Relaxed surfaces of Te9Sc12As6Cs (P-62m)

Miller indices refer to the conventional cell with roughly a = 6.9 Å, c = 19.1 Å. A slab's termination, or an adsorbate's site, needn't be the most stable one. Unless it was free, the lattice is the bulk crystal's, which may come from another functional.

A (0001) slab (12 As, 2 Cs, 24 Sc and 18 Te atoms), relaxed in r2SCAN+rVV10:
56
Lattice="6.9358 0 0 0 12.0132 0 0 0 35.4806" pbc="T T F"
Cs 0 0 8.461
Te 4.574 0 11.176
Te 1.171 2.037 11.185
Te 4.631 4.004 11.153
Te 1.167 6.007 11.16
Te 4.631 8.009 11.153
Te 1.171 9.976 11.185
Sc 2.281 0 12.838
Sc 5.766 2.019 12.814
Sc 2.334 4.037 12.818
Sc 5.791 6.007 12.795
Sc 2.334 7.977 12.818
Sc 5.766 9.994 12.814
As 6.925 0 14.46
As 3.465 2.003 14.464
As 0.003 4.005 14.464
As 3.479 6.007 14.475
As 0.003 8.008 14.464
As 3.465 10.01 14.464
Sc 4.62 0 15.843
Sc 1.153 2.004 15.842
Sc 4.629 4.002 15.845
Sc 1.153 6.007 15.843
Sc 4.629 8.012 15.845
Sc 1.153 10.009 15.842
Te 2.31 0 17.74
Te 5.78 2.001 17.742
Te 2.312 4.006 17.739
Te 5.778 6.007 17.741
Te 2.312 8.008 17.739
Te 5.78 10.012 17.742
Sc 4.621 0 19.638
Sc 1.161 2.005 19.635
Sc 4.621 4.002 19.639
Sc 1.152 6.007 19.637
Sc 4.621 8.011 19.639
Sc 1.161 10.008 19.635
As 0.011 0 21.006
As 3.471 2.002 21.017
As 6.933 4.004 21.016
As 3.457 6.007 21.02
As 6.933 8.009 21.016
As 3.471 10.012 21.017
Sc 5.749 6.007 22.643
Sc 2.324 0 22.686
Sc 5.802 1.97 22.663
Sc 2.298 3.988 22.667
Sc 2.298 8.026 22.667
Sc 5.802 10.043 22.663
Te 4.635 0 24.321
Te 1.163 2.003 24.328
Te 4.639 3.97 24.295
Te 1.106 6.007 24.305
Te 4.639 8.043 24.295
Te 1.163 10.01 24.328
Cs 3.468 6.007 27.02

A (11-23) slab (24 As, 4 Cs, 48 Sc and 36 Te atoms), relaxed in r2SCAN+rVV10 with the first 62 atoms held:
112
Lattice="12.0132 0 0 6.0066 21.7502 0 0 0 32.742" pbc="T T F"
Sc 12.013 8.032 13.05
Sc 4.014 8.023 13.065
Sc 7.999 8.023 13.065
Sc 6.007 11.24 13.49
Sc 10.008 11.238 13.495
Sc 14.018 11.238 13.495
Te 3.983 5.469 14.314
Te 8.03 5.469 14.314
Te 12.013 5.487 14.281
Te 8.03 20.326 14.508
Te 12.013 20.343 14.475
Te 15.996 20.326 14.508
Sc 6.007 18.339 14.715
Sc 10.021 18.33 14.73
Sc 14.006 18.33 14.73
Cs 12.013 1.752 14.907
As 6.007 8.924 14.865
As 10.011 8.921 14.864
As 14.015 8.921 14.864
As 12.013 16.329 14.95
As 8.009 16.332 14.951
As 16.018 16.332 14.951
Sc 6.007 14.569 15.304
Sc 10.008 14.567 15.308
Sc 14.018 14.567 15.308
Te 4.006 12.35 15.416
Te 8.008 12.35 15.416
Te 12.013 12.351 15.414
Sc 1.992 6.365 16.11
Sc 6.007 6.373 16.095
Sc 10.021 6.365 16.11
Sc 4.002 9.579 16.54
Sc 8.012 9.579 16.54
Sc 12.013 9.581 16.536
Te 6.007 3.828 17.326
Te 2.024 3.81 17.359
Te 9.989 3.81 17.359
Te 6.007 18.685 17.521
Te 9.989 18.667 17.553
Te 14.037 18.667 17.553
Sc 7.999 16.672 17.775
Sc 12.013 16.68 17.76
Sc 16.028 16.672 17.775
As 4.004 7.263 17.909
As 8.009 7.263 17.909
As 12.013 7.265 17.911
Cs 6.007 0.093 17.953
As 6.007 14.671 17.995
As 10.011 14.673 17.997
As 14.015 14.673 17.997
Sc 12.013 12.91 18.349
Sc 4.002 12.908 18.353
Sc 8.012 12.908 18.353
Te 6.007 10.692 18.459
Te 10.012 10.691 18.461
Te 14.014 10.691 18.461
Sc 12.013 4.714 19.141
Sc 4.014 4.706 19.156
Sc 7.999 4.706 19.156
Sc 6.007 7.923 19.581
Sc 10.008 7.92 19.586
Sc 14.018 7.92 19.586
Cs 12.013 7.382 7.797
Te 3.937 9.558 8.147
Te 8.076 9.558 8.147
Te 12.013 11.118 9.038
Sc 6.007 9.694 10.042
Sc 9.781 9.846 10.239
Sc 14.245 9.846 10.239
Te 6.007 7.142 11.234
Te 1.996 7.192 11.182
Te 10.017 7.192 11.182
As 4.056 10.701 11.92
As 7.957 10.701 11.92
As 12.013 10.721 11.901
Cs 6.007 2.281 13.49
Te 8.007 16.968 20.66
Te 12.013 16.973 20.651
Te 16.019 16.968 20.66
As 2.004 5.473 20.928
As 6.007 5.461 20.934
As 10.01 5.473 20.928
Sc 6.007 15.017 20.875
Sc 10.01 15.019 20.873
Sc 14.016 15.019 20.873
As 4.004 12.984 21.018
As 8.009 12.984 21.018
As 12.013 12.985 21.016
Sc 6.007 11.224 21.35
Sc 10.011 11.224 21.35
Sc 14.015 11.224 21.35
Te 4.006 9.034 21.395
Te 8.007 9.034 21.395
Te 12.013 9.035 21.393
Sc 4.001 6.4 22.473
Sc 8.013 6.4 22.473
Sc 12.013 6.401 22.469
Sc 4.005 13.121 23.687
Sc 8.009 13.121 23.687
Sc 12.013 13.121 23.685
Te 6.007 15.093 23.829
Te 10.011 15.094 23.827
Te 14.015 15.094 23.827
As 6.007 11.196 24.089
As 10.011 11.195 24.088
As 14.015 11.195 24.088
Sc 4.004 9.427 24.188
Sc 8.009 9.427 24.188
Sc 12.013 9.426 24.186
Te 2.002 7.227 24.529
Te 6.007 7.229 24.527
Te 10.011 7.227 24.529

A (11-20) slab (18 As, 3 Cs, 36 Sc and 27 Te atoms), relaxed in r2SCAN+rVV10 with the first 40 atoms held:
84
Lattice="12.0132 0 0 0 19.1006 0 0 0 29.0964" pbc="T T F"
Sc 0 1.895 12.811
Sc 4.002 1.895 12.816
Sc 8.012 1.895 12.816
Te 0 6.57 12.789
Te 3.983 6.57 12.826
Te 8.03 6.57 12.826
Te 0 12.531 12.789
Te 3.983 12.531 12.826
Te 8.03 12.531 12.826
Sc 0 17.205 12.811
Sc 4.002 17.205 12.816
Sc 8.012 17.205 12.816
Te 2.001 0 13.971
Te 6.007 0 13.968
Te 10.012 0 13.971
Sc 1.992 4.924 13.976
Sc 6.007 4.924 13.958
Sc 10.021 4.924 13.976
Sc 1.992 14.177 13.976
Sc 6.007 14.177 13.958
Sc 10.021 14.177 13.976
As 0 3.272 15.126
As 4.004 3.275 15.126
As 8.009 3.275 15.126
Cs 0 9.55 15.126
As 0 15.829 15.126
As 4.004 15.826 15.126
As 8.009 15.826 15.126
Sc 2.005 1.895 16.283
Sc 6.007 1.895 16.279
Sc 10.008 1.895 16.283
Te 2.024 6.57 16.294
Te 6.007 6.57 16.257
Te 9.989 6.57 16.294
Te 2.024 12.531 16.294
Te 6.007 12.531 16.257
Te 9.989 12.531 16.294
Sc 2.005 17.205 16.283
Sc 6.007 17.205 16.279
Sc 10.008 17.205 16.283
Te 1.998 5.928 8.998
Te 6.007 5.878 8.995
Te 10.015 5.928 8.998
Te 1.998 13.173 8.998
Te 6.007 13.222 8.995
Te 10.015 13.173 8.998
Cs 0 9.55 9.457
Sc 0 4.823 10.559
Sc 3.995 4.839 10.585
Sc 8.018 4.839 10.585
Sc 0 14.277 10.559
Sc 3.995 14.262 10.585
Sc 8.018 14.262 10.585
Cs 6.007 9.55 10.808
As 1.999 3.157 11.723
As 6.007 3.154 11.724
As 10.014 3.157 11.723
As 1.999 15.943 11.723
As 6.007 15.947 11.724
As 10.014 15.943 11.723
Te 0 0 17.308
Te 4.006 0 17.309
Te 8.007 0 17.309
Sc 0 4.783 17.277
Sc 4.029 4.785 17.277
Sc 7.984 4.785 17.277
Sc 0 14.317 17.277
Sc 4.029 14.316 17.277
Sc 7.984 14.316 17.277
As 2.004 3.299 18.612
As 6.007 3.294 18.618
As 10.01 3.299 18.612
As 2.004 15.802 18.612
As 6.007 15.807 18.618
As 10.01 15.802 18.612
Sc 0 1.763 19.532
Sc 4.002 1.759 19.534
Sc 8.011 1.759 19.534
Sc 0 17.337 19.532
Sc 4.002 17.341 19.534
Sc 8.011 17.341 19.534
Te 2 0 20.905
Te 6.007 0 20.906
Te 10.014 0 20.905

A (11-21) slab (24 As, 4 Cs, 48 Sc and 36 Te atoms), relaxed in r2SCAN+rVV10 with the first 59 atoms held:
112
Lattice="12.0132 0 0 6.0066 19.4128 0 0 0 32.3648" pbc="T T F"
Sc 12.013 12.299 13.047
Sc 4.014 12.295 13.064
Sc 7.999 12.295 13.064
Sc 6.007 19.213 13.136
Sc 10.008 19.212 13.14
Sc 14.018 19.212 13.14
Cs 6.007 7.538 13.369
Te 12.013 4.404 13.949
Te 8.008 17.141 13.938
Te 12.013 17.142 13.936
Te 16.019 17.141 13.938
Te 3.983 4.397 13.986
Te 8.03 4.397 13.986
As 6.007 13.716 14.491
As 10.011 13.713 14.49
As 14.015 13.713 14.49
Sc 1.992 2.572 14.823
Sc 6.007 2.575 14.806
Sc 10.021 2.572 14.823
Te 12.013 10.269 15.014
Te 3.983 10.262 15.051
Te 8.03 10.262 15.051
As 4.004 0.744 15.66
As 8.009 0.744 15.66
As 12.013 0.741 15.66
Sc 8.012 14.863 15.875
Sc 12.013 14.864 15.871
Sc 16.015 14.863 15.875
Sc 6.007 11.679 16.459
Sc 10.021 11.676 16.476
Sc 14.006 11.676 16.476
Sc 12.013 18.594 16.548
Sc 8.012 18.593 16.553
Sc 16.015 18.593 16.553
Cs 12.013 6.919 16.781
Te 6.007 16.522 17.348
Te 2.024 3.777 17.398
Te 6.007 3.784 17.362
Te 9.989 3.777 17.398
Te 10.012 16.522 17.351
Te 14.014 16.522 17.351
As 8.009 13.093 17.902
As 12.013 13.096 17.903
As 16.018 13.093 17.902
Sc 4.014 1.953 18.235
Sc 7.999 1.953 18.235
Sc 12.013 1.956 18.218
Te 6.007 9.649 18.426
Te 9.989 9.642 18.463
Te 14.037 9.642 18.463
As 2.002 0.125 19.072
As 6.007 0.122 19.072
As 10.011 0.125 19.072
Sc 6.007 14.244 19.283
Sc 10.008 14.243 19.288
Sc 14.018 14.243 19.288
Sc 4.014 11.056 19.888
Sc 7.999 11.056 19.888
Sc 12.013 11.059 19.871
Te 12.013 12.048 8.01
Te 8.104 13.918 8.182
Te 15.923 13.918 8.182
Sc 10.191 13.011 9.814
Sc 13.835 13.011 9.814
Sc 6.007 13.163 9.837
Te 2.008 4.298 9.983
Te 10.005 4.298 9.983
Cs 12.013 7.687 10.09
Te 6.007 4.575 10.238
As 8.036 14.459 11.17
As 12.013 14.458 11.188
As 15.991 14.459 11.17
Sc 12.013 3.058 11.446
Sc 4.019 3.092 11.468
Sc 7.994 3.092 11.468
Te 6.007 10.911 11.502
Te 9.989 10.851 11.616
Te 14.037 10.851 11.616
As 2.004 1.233 12.289
As 6.007 1.231 12.268
As 10.009 1.233 12.289
Sc 6.007 15.412 12.55
Sc 10.001 15.421 12.559
Sc 14.025 15.421 12.559
Sc 6.007 17.945 19.923
Sc 10.007 17.947 19.926
Sc 14.019 17.947 19.926
Cs 6.007 6.137 20.094
Te 8.008 15.886 20.647
Te 12.013 15.887 20.646
Te 16.019 15.886 20.647
Te 3.995 3.02 21.04
Te 8.018 3.02 21.04
Te 12.013 3.018 21.006
As 6.007 12.35 21.345
As 10.01 12.353 21.34
As 14.016 12.353 21.34
Sc 1.984 1.078 21.54
Sc 6.007 1.073 21.54
Sc 10.029 1.078 21.54
Sc 8.012 13.734 22.504
Sc 12.013 13.73 22.499
Sc 16.015 13.734 22.504
As 6.007 18.811 22.537
As 10.009 18.816 22.533
As 14.017 18.816 22.533
Sc 8.01 17.149 23.166
Sc 16.017 17.149 23.166
Sc 12.013 17.153 23.165
Te 6.007 15.171 24.194
Te 10.013 15.175 24.192
Te 14.013 15.175 24.192

A (21-30) slab (30 As, 5 Cs, 60 Sc and 45 Te atoms), relaxed in r2SCAN+rVV10 with the first 66 atoms held:
140
Lattice="18.3505 0 0 0 19.1006 0 0 0 30.0247" pbc="T T F"
Sc 16.605 4.924 12.744
Te 4.374 6.57 12.731
Te 4.374 12.531 12.731
Sc 16.605 14.177 12.744
Te 16.603 0 12.754
Sc 4.37 1.895 12.752
As 10.486 3.272 12.755
Cs 10.486 9.55 12.755
As 10.486 15.829 12.755
Sc 4.37 17.205 12.752
Te 2.186 0 13.513
Sc 8.298 1.895 13.513
As 14.418 3.275 13.512
Sc 2.193 4.924 13.519
Te 8.278 6.57 13.52
Te 8.278 12.531 13.52
Sc 2.193 14.177 13.519
As 14.418 15.826 13.512
Sc 8.298 17.205 13.513
Te 6.115 0 14.269
Sc 12.236 1.895 14.271
As 0 3.275 14.269
Sc 6.106 4.924 14.272
Te 12.252 6.57 14.285
Te 12.252 12.531 14.285
Sc 6.106 14.177 14.272
As 0 15.826 14.269
Sc 12.236 17.205 14.271
Te 10.049 0 15.024
Sc 16.167 1.895 15.022
As 3.932 3.272 15.025
Sc 10.051 4.924 15.014
Te 16.171 6.57 15.001
Cs 3.932 9.55 15.025
Te 16.171 12.531 15.001
Sc 10.051 14.177 15.014
As 3.932 15.829 15.025
Sc 16.167 17.205 15.022
Te 13.982 0 15.783
Sc 1.745 1.895 15.783
As 7.865 3.275 15.782
Sc 13.99 4.924 15.79
Te 1.724 6.57 15.79
Te 1.724 12.531 15.79
Sc 13.99 14.177 15.79
As 7.865 15.826 15.782
Sc 1.745 17.205 15.783
Te 17.912 0 16.539
Sc 5.682 1.895 16.541
As 11.797 3.275 16.539
Sc 17.903 4.924 16.543
Sc 17.903 14.177 16.543
As 11.797 15.826 16.539
Sc 5.682 17.205 16.541
Te 5.699 6.57 16.555
Te 5.699 12.531 16.555
Te 3.496 0 17.294
Sc 9.613 1.895 17.292
As 15.729 3.272 17.296
Sc 3.497 4.924 17.284
Te 9.617 6.57 17.271
Cs 15.729 9.55 17.296
Te 9.617 12.531 17.271
Sc 3.497 14.177 17.284
As 15.729 15.829 17.296
Sc 9.613 17.205 17.292
Te 17.4 5.802 7.782
Te 17.4 13.298 7.782
Te 3.079 5.943 8.597
Te 3.079 13.157 8.597
Sc 15.427 4.624 9.227
Sc 15.427 14.476 9.227
Te 6.982 6.165 9.435
Te 6.982 12.936 9.435
Cs 4.806 9.55 9.537
As 13.42 2.911 9.602
Cs 17.22 9.55 9.605
As 13.42 16.189 9.602
Te 10.757 4.963 9.703
Te 10.757 14.138 9.703
Sc 0.833 4.892 9.793
Sc 0.833 14.209 9.793
Sc 11.082 2.114 10.487
Sc 4.754 4.872 10.511
Sc 4.754 14.228 10.511
Sc 11.082 16.986 10.487
As 17.12 3.177 10.621
As 17.12 15.924 10.621
Te 8.996 0 10.907
Te 14.77 6.576 11.131
Te 14.77 12.525 11.131
As 2.623 3.203 11.299
Sc 8.456 4.855 11.308
Sc 8.456 14.245 11.308
As 2.623 15.898 11.299
Sc 14.915 1.896 11.374
Sc 14.915 17.205 11.374
Sc 12.681 4.822 11.902
Sc 12.681 14.279 11.902
Te 12.708 0 11.95
Te 0.43 6.628 12.005
Te 0.43 12.473 12.005
Sc 0.481 1.96 12.087
As 6.497 3.185 12.057
As 6.497 15.915 12.057
Sc 0.481 17.14 12.087
Te 7.438 0 17.938
Sc 7.445 4.793 17.884
Sc 7.445 14.308 17.884
As 1.383 3.332 18.019
As 1.383 15.768 18.019
Sc 13.585 1.797 18.107
Sc 13.585 17.303 18.107
Te 13.552 6.581 18.279
Te 13.552 12.52 18.279
Te 11.327 0 18.748
Sc 11.317 4.769 18.656
Sc 11.317 14.331 18.656
As 5.219 3.338 18.839
As 5.219 15.762 18.839
Sc 17.535 1.95 18.961
Sc 17.535 17.15 18.961
Sc 3.081 1.816 19.411
Sc 3.081 17.284 19.411
Sc 14.936 4.521 19.541
Sc 14.936 14.58 19.541
As 9.041 3.378 19.554
As 9.041 15.722 19.554
Te 15.353 0 19.663
Sc 6.956 1.761 20.1
Sc 6.956 17.339 20.1
As 12.852 3.186 20.326
As 12.852 15.915 20.326
Te 0.961 0 20.418
Sc 10.692 1.88 20.764
Te 17.294 4.042 20.82
Te 17.294 15.059 20.82
Sc 10.692 17.221 20.764
Te 4.822 0 21.121
Te 8.786 0 21.945

A (21-31) slab (30 As, 5 Cs, 60 Sc and 45 Te atoms), relaxed in r2SCAN+rVV10 with the first 73 atoms held:
140
Lattice="18.3505 0 0 6.5538 19.235 0 0 0 30.6662" pbc="T T F"
Sc 4.808 4.087 12.525
Sc 21.406 16.459 12.484
Te 10.928 5.723 12.706
Te 7.009 11.727 12.699
Te 15.293 18.342 12.708
Sc 14.852 0.989 12.931
Sc 19.214 13.362 12.881
As 2.622 2.359 13.093
Cs 17.04 8.68 13.082
As 13.108 15.001 13.072
Sc 6.993 16.37 13.237
Sc 8.747 3.996 13.295
Te 10.928 11.642 13.41
Te 14.832 5.63 13.49
Te 19.223 18.252 13.459
Sc 4.808 13.275 13.617
Sc 0.439 0.899 13.684
As 6.554 2.269 13.845
As 17.04 14.914 13.823
Sc 12.66 3.907 14.043
Sc 10.924 16.281 13.983
Te 18.806 5.539 14.25
Te 14.832 11.549 14.194
Te 23.157 18.163 14.208
Sc 4.37 0.811 14.43
Sc 8.747 13.183 14.387
As 10.486 2.177 14.596
As 20.972 14.822 14.575
Sc 14.852 16.191 14.738
Sc 16.605 3.819 14.78
Te 4.374 5.455 14.961
Te 18.806 11.459 14.953
Te 8.739 18.074 14.962
Sc 12.66 13.094 15.135
Sc 8.298 0.721 15.186
As 14.418 2.091 15.348
Cs 10.486 8.412 15.337
As 6.554 14.733 15.326
Sc 2.193 3.728 15.55
Sc 18.79 16.102 15.491
Te 8.278 5.362 15.745
Te 4.374 11.374 15.664
Te 12.669 17.984 15.713
Sc 12.236 0.631 15.938
Sc 16.605 13.007 15.872
As 18.351 2.001 16.099
As 10.486 14.646 16.078
Sc 22.72 16.013 16.237
Sc 6.106 3.639 16.297
Te 8.278 11.281 16.448
Te 12.252 5.272 16.504
Te 16.603 17.895 16.463
Sc 20.544 12.915 16.642
Sc 16.167 0.543 16.684
As 14.418 14.554 16.829
As 3.932 1.909 16.85
Sc 10.051 3.551 17.034
Sc 8.298 15.924 16.993
Te 16.171 5.187 17.215
Te 12.252 11.191 17.208
Te 20.536 17.806 17.216
Sc 1.745 0.453 17.44
Sc 6.106 12.827 17.389
As 7.865 1.823 17.602
Cs 3.932 8.144 17.591
As 18.351 14.465 17.58
Sc 12.236 15.834 17.745
Sc 13.99 3.46 17.804
Te 16.171 11.106 17.919
Te 20.075 5.094 17.999
Te 6.115 17.717 17.967
Sc 10.051 12.739 18.126
Sc 5.682 0.364 18.193
Te 20.071 13.402 7.796
Te 5.863 12.789 8.72
Te 13.499 5.016 9.048
Te 9.897 13.372 9.06
Te 12.62 14.425 9.252
Sc 17.987 14.049 9.401
Sc 21.862 13.815 9.913
Te 17.505 5.466 10.125
As 15.731 15.418 10.133
Cs 5.087 9.038 10.308
Sc 11.463 4.019 10.498
As 9.504 2.19 10.584
Sc 7.393 13.787 10.757
Te 3.161 5.516 10.869
As 19.666 15.381 10.932
Te 7.076 4.46 10.985
Sc 15.28 4.168 11.073
Te 17.382 11.907 11.064
Sc 13.539 16.584 11.072
Sc 7.196 1.426 11.46
Sc 11.163 13.72 11.588
As 5.242 15.284 11.605
As 13.151 2.425 11.719
Te 11.544 18.591 11.669
Sc 19.236 4.16 11.832
Sc 17.442 16.522 11.822
Te 21.375 11.819 11.873
Sc 15.383 13.575 12.191
Sc 10.974 1.06 12.311
As 17.039 2.342 12.379
As 9.132 15.172 12.411
As 11.807 1.748 18.335
As 22.36 14.312 18.293
Sc 17.945 3.214 18.394
Cs 14.089 8.028 18.451
Sc 16.218 15.831 18.558
Te 10.058 17.629 18.601
Sc 13.974 12.874 18.76
Te 5.634 4.976 18.932
Sc 9.673 0.168 18.983
As 15.803 1.685 19.076
Sc 3.454 3.136 19.129
As 7.846 14.176 19.12
Sc 20.157 15.562 19.38
Te 13.962 17.541 19.402
Sc 17.547 12.908 19.582
Te 9.636 4.907 19.681
Sc 13.604 0.217 19.838
As 11.676 14.057 19.827
Sc 5.716 15.655 19.848
As 1.278 1.583 19.899
Sc 7.43 3.029 19.907
Sc 17.492 0.008 20.291
Te 17.985 17.427 20.316
Sc 9.59 15.62 20.538
As 5.109 1.542 20.607
As 15.503 14.152 20.605
Sc 11.01 2.724 20.71
Te 19.924 13.173 20.888
Sc 9.581 19.108 20.961
Te 21.926 17.323 21.065
Sc 13.339 15.431 21.175
As 8.946 1.271 21.362
Sc 13.327 19.16 21.629
Te 7.45 17.241 21.769
Te 13.381 2.106 21.91
Te 11.427 17.143 22.576

A (11-22) slab (24 As, 4 Cs, 48 Sc and 36 Te atoms), relaxed in r2SCAN+rVV10 with the first 72 atoms held:
112
Lattice="12.0132 0 0 0 20.3209 0 0 0 32.7717" pbc="T T F"
Cs 6.007 5.426 12.629
Te 0 2.238 12.675
Te 3.983 2.226 12.71
Te 8.03 2.226 12.71
Sc 0 10.173 13.111
Sc 4.014 10.167 13.127
Sc 7.999 10.167 13.127
Sc 2.005 13.409 13.07
Sc 6.007 13.411 13.065
Sc 10.008 13.409 13.07
Sc 1.992 0.286 13.228
Sc 6.007 0.292 13.212
Sc 10.021 0.286 13.228
As 0 18.662 13.746
As 4.004 18.664 13.747
As 8.009 18.664 13.747
Sc 2.005 16.973 14.364
Sc 6.007 16.974 14.359
Sc 10.008 16.973 14.364
Te 0 7.841 14.709
Te 3.983 7.828 14.744
Te 8.03 7.828 14.744
As 2.002 11.324 14.771
As 6.007 11.327 14.772
As 10.011 11.324 14.771
Te 0 14.798 14.801
Te 4.006 14.797 14.803
Te 8.008 14.797 14.803
Te 6.007 1.055 15.934
Cs 0 4.242 15.889
Te 2.024 1.042 15.97
Te 9.989 1.042 15.97
Sc 0 12.227 16.325
Sc 4.002 12.226 16.33
Sc 8.012 12.226 16.33
Sc 1.992 8.983 16.386
Sc 6.007 8.989 16.37
Sc 10.021 8.983 16.386
Sc 0 19.429 16.472
Sc 4.014 19.423 16.488
Sc 7.999 19.423 16.488
As 2.002 17.481 17.006
As 6.007 17.478 17.005
As 10.011 17.481 17.006
Sc 0 15.791 17.619
Sc 4.002 15.789 17.624
Sc 8.012 15.789 17.624
Te 2.024 6.645 18.004
Te 9.989 6.645 18.004
Te 6.007 6.658 17.969
As 0 10.144 18.032
As 4.004 10.141 18.03
As 8.009 10.141 18.03
Te 2.001 13.613 18.062
Te 6.007 13.614 18.06
Te 10.012 13.613 18.062
Cs 6.007 3.058 19.148
Te 0 20.192 19.194
Te 3.983 20.179 19.229
Te 8.03 20.179 19.229
Sc 0 7.805 19.63
Sc 4.014 7.8 19.646
Sc 7.999 7.8 19.646
Sc 2.005 11.042 19.589
Sc 6.007 11.044 19.585
Sc 10.008 11.042 19.589
Sc 1.992 18.24 19.748
Sc 6.007 18.246 19.732
Sc 10.021 18.24 19.748
As 0 16.294 20.265
As 4.004 16.297 20.266
As 8.009 16.297 20.266
Te 0 10.981 8.061
Te 3.961 11.892 8.149
Te 8.052 11.892 8.149
Cs 0 7.349 8.789
Sc 1.938 11.511 9.975
Sc 10.076 11.511 9.975
Sc 6.007 11.571 9.981
Te 2.028 9.05 11.429
Te 6.007 9.087 11.375
Te 9.985 9.05 11.429
As 0 12.648 11.601
As 3.994 12.626 11.629
As 8.019 12.626 11.629
Sc 2.003 14.59 20.84
Sc 6.007 14.592 20.84
Sc 10.011 14.59 20.84
Te 0 12.434 21.205
Te 4.006 12.434 21.206
Te 8.007 12.434 21.206
As 2.003 8.84 21.292
As 6.007 8.832 21.298
As 10.01 8.84 21.292
Te 6.007 18.82 22.649
Sc 0 9.995 22.673
Sc 4.001 9.998 22.676
Sc 8.012 9.998 22.676
Te 2.001 18.816 22.66
Te 10.012 18.816 22.66
Sc 0 16.839 22.863
Sc 4.004 16.841 22.863
Sc 8.009 16.841 22.863
As 2.003 14.995 23.551
As 6.007 14.998 23.552
As 10.011 14.995 23.551
Sc 0 13.257 23.904
Sc 4.005 13.258 23.904
Sc 8.008 13.258 23.904
Te 2.002 11.133 24.579
Te 6.007 11.133 24.579
Te 10.012 11.133 24.579

A (20-21) slab (24 As, 4 Cs, 48 Sc and 36 Te atoms), relaxed in r2SCAN+rVV10 with the first 44 atoms held:
112
Lattice="6.9358 0 0 3.4679 38.6705 0 0 0 29.3207" pbc="T T F"
Sc 2.318 12.762 12.413
Sc 1.158 0.318 12.49
As 3.468 1.68 12.707
As 6.936 14.39 12.679
Cs 3.468 27.37 12.693
Sc 4.626 15.752 12.896
Sc 5.786 3.308 12.973
Te 1.168 4.938 13.198
Te 2.313 17.625 13.186
Te 8.067 30.314 13.156
Sc 5.768 31.94 13.412
Sc 4.626 19.497 13.485
As 6.936 20.86 13.696
As 3.468 33.572 13.668
Sc 2.318 22.491 13.943
Sc 8.089 34.932 13.882
Te 1.168 10.827 14.124
Te 4.636 24.111 14.229
Te 5.778 36.804 14.177
Sc 5.786 12.448 14.41
Sc 4.621 0.006 14.471
As 6.936 1.366 14.685
As 3.468 14.079 14.657
Sc 2.301 2.998 14.941
Sc 8.093 15.442 14.868
Te 4.599 4.624 15.197
Te 5.781 17.314 15.167
Te 4.636 30 15.155
Sc 9.253 31.631 15.38
Sc 8.093 19.187 15.457
As 6.936 33.258 15.646
Cs 6.936 7.568 15.66
As 3.468 20.549 15.674
Sc 5.786 22.176 15.94
Sc 4.626 34.621 15.863
Te 4.599 10.513 16.123
Te 8.104 23.807 16.165
Te 9.249 36.494 16.153
Sc 2.301 12.138 16.379
Sc 4.626 38.365 16.452
As 6.936 13.771 16.635
As 3.468 1.058 16.663
Sc 4.621 15.13 16.849
Sc 5.786 2.689 16.91
Te 4.377 13.444 7.492
Te 7.104 33.95 7.746
Te 3.661 22.41 7.967
Cs 4.364 9.691 8.69
As 6.99 15.2 8.788
Sc 2.024 13.576 8.85
Te 3.764 3.097 9.015
Sc 4.558 16.112 8.998
Te 2.464 18.203 9.045
Sc 4.479 20.31 9.548
Sc 5.476 32.86 9.638
As 6.837 21.398 9.87
As 3.35 34.218 9.865
Sc 7.933 35.394 9.93
Te 7.939 11.306 10.008
Sc 8.942 22.783 10.095
Te 5.846 37.494 10.093
Sc 5.768 13.252 10.43
Sc 4.505 0.837 10.482
As 6.847 1.978 10.858
As 3.401 14.67 10.855
Sc 8.078 16.18 10.929
Te 4.585 30.599 11.006
Sc 2.036 3.309 11.104
Te 5.715 17.936 11.134
Sc 8.084 19.695 11.417
Sc 9.313 32.368 11.575
As 3.426 21.213 11.791
As 6.886 33.817 11.757
Sc 4.597 35.392 11.845
Te 4.653 11.154 12.075
Sc 5.841 22.626 12.078
Te 8.005 24.52 12.079
Te 9.207 37.17 12.117
Te 1.177 4.316 17.248
Te 2.292 16.964 17.218
Te 8.031 29.538 17.254
Sc 5.849 31.463 17.274
Sc 4.625 18.74 17.433
As 6.878 20.26 17.497
As 3.427 32.892 17.529
Sc 2.283 21.742 17.925
Sc 8.07 34.403 17.916
Sc 5.583 12.074 18.153
Te 5.716 36.159 18.215
Te 4.474 23.641 18.287
Sc 8.073 37.929 18.486
As 6.896 0.812 18.571
As 3.609 13.614 18.652
Sc 2.402 2.265 18.781
Sc 8.14 14.561 18.781
Cs 7.6 25.97 19.054
Sc 8.943 31.317 19.201
Te 4.597 4.044 19.268
Te 1.06 11.513 19.263
Te 6.105 16.649 19.373
Sc 8.076 18.836 19.359
Sc 5.521 21.403 19.492
As 6.833 32.69 19.467
As 3.576 19.743 19.565
Sc 4.462 33.78 19.776
Te 9.313 35.83 20.244
Sc 4.473 37.932 20.42
As 3.372 0.411 20.48
Sc 5.485 1.81 20.675
Te 7.91 21.553 20.783
Te 3.693 31.607 21.315
Te 0.186 0.74 22.577
